Relaxed structures: Si/Si0.5625Ge0.3125Sn0.125 on Si0.75Ge0.25(001)

Each layer is strained to the substrate's lattice, and an alloy is one quasirandom cell.

Bulk Si0.5625Ge0.3125Sn0.125, strained in its (001) plane (10 Ge, 18 Si and 4 Sn atoms), relaxed in r2SCAN+rVV10:
32
Lattice="7.7584 0 0 0 7.7584 0 0 0 11.4827" pbc="T T T"
Ge 0.06 3.948 0.737
Ge 3.82 3.915 0.763
Ge 0.076 7.702 0.755
Si 3.807 7.728 0.779
Ge 5.824 4.007 2.119
Ge 5.795 7.635 2.091
Si 1.935 3.897 2.234
Si 1.961 7.737 2.211
Si 1.919 1.917 3.564
Sn 5.845 1.935 3.632
Si 1.964 5.836 3.562
Si 5.791 5.828 3.609
Ge 0.023 5.839 4.947
Si 3.852 5.836 4.951
Si 0.155 1.914 5.095
Ge 3.733 1.919 5.102
Si 0.141 3.899 6.34
Si 3.743 3.956 6.344
Si 0.053 7.729 6.427
Si 3.833 7.679 6.43
Sn 5.82 3.936 7.773
Si 1.941 4.015 7.806
Si 1.939 7.63 7.812
Ge 5.825 7.682 7.777
Sn 1.945 1.943 9.292
Si 1.913 5.825 9.273
Ge 5.846 5.893 9.407
Sn 5.801 1.847 9.465
Si 0.073 5.84 10.731
Ge 3.802 5.863 10.75
Si 0.044 1.934 10.958
Si 3.82 1.905 10.988

A superlattice of the two layers (17 Ge, 74 Si and 5 Sn atoms), relaxed in r2SCAN:
96
Lattice="7.7584 0 0 0 7.7584 0 0 0 33.3943" pbc="T T T"
Si 0.03 0.005 0.671
Si 0.026 3.874 0.665
Si 3.862 3.92 0.67
Si 3.859 7.719 0.666
Si 5.822 0.003 1.99
Si 1.943 3.907 2.038
Si 5.824 3.876 1.992
Si 1.945 7.731 2.041
Si 5.827 5.819 3.347
Si 1.947 1.941 3.359
Si 5.816 1.939 3.351
Si 1.937 5.818 3.407
Si 0 1.939 4.704
Si 3.883 1.94 4.713
Si 3.894 5.818 4.72
Si 7.748 5.819 4.728
Si 3.885 0.001 6.067
Si 7.755 0.005 6.066
Si 3.885 3.878 6.067
Si 7.755 3.874 6.066
Si 1.94 0 7.415
Si 5.821 0.003 7.419
Si 1.94 3.879 7.414
Si 5.82 3.876 7.419
Si 1.939 1.94 8.767
Si 5.819 1.94 8.767
Si 1.939 5.818 8.768
Si 5.82 5.818 8.766
Si 3.883 1.939 10.113
Si 7.754 1.941 10.117
Si 3.881 5.819 10.117
Si 7.756 5.817 10.121
Si 3.884 0.003 11.465
Si 7.752 0.002 11.466
Si 3.884 3.875 11.464
Si 7.752 3.877 11.474
Si 1.939 0.009 12.801
Si 5.817 0 12.829
Si 1.944 3.87 12.807
Si 5.812 3.879 12.832
Si 1.944 5.822 14.128
Si 1.94 1.936 14.17
Si 5.814 1.939 14.187
Si 5.81 5.819 14.189
Si 0.004 1.943 15.523
Si 3.87 1.917 15.534
Si 0.03 5.816 15.484
Si 3.843 5.84 15.515
Ge 0.048 3.898 16.907
Ge 3.827 3.885 16.906
Ge 0.038 7.741 16.891
Si 3.837 7.75 16.89
Si 1.963 0.006 18.314
Ge 5.815 3.978 18.287
Ge 5.786 7.664 18.259
Si 1.94 3.871 18.378
Si 1.924 1.909 19.721
Si 1.966 5.846 19.672
Si 5.787 5.828 19.747
Sn 5.839 1.935 19.828
Ge 0.028 5.843 21.082
Si 3.844 5.84 21.09
Si 0.165 1.912 21.259
Ge 3.722 1.918 21.277
Si 0.145 3.906 22.492
Si 3.738 3.965 22.5
Si 0.056 7.724 22.583
Si 3.829 7.672 22.59
Sn 5.821 3.935 23.933
Ge 5.825 7.681 23.938
Si 1.939 4.02 23.967
Si 1.937 7.627 23.974
Si 1.911 5.827 25.436
Sn 1.943 1.943 25.455
Sn 5.799 1.845 25.639
Ge 5.847 5.894 25.574
Si 0.078 5.843 26.897
Ge 3.796 5.866 26.915
Si 0.049 1.931 27.134
Si 3.813 1.901 27.164
Ge 3.815 3.921 28.414
Ge 0.065 3.955 28.387
Ge 0.09 7.694 28.419
Si 3.793 7.721 28.444
Ge 5.795 7.618 29.733
Ge 5.824 4.022 29.76
Si 1.934 3.907 29.895
Si 1.962 7.729 29.913
Si 1.918 1.943 31.237
Sn 5.849 1.934 31.237
Si 1.966 5.814 31.275
Si 5.79 5.827 31.274
Ge 0.002 5.822 32.649
Si 0.124 1.936 32.735
Ge 3.766 1.943 32.73
Si 3.876 5.816 32.657
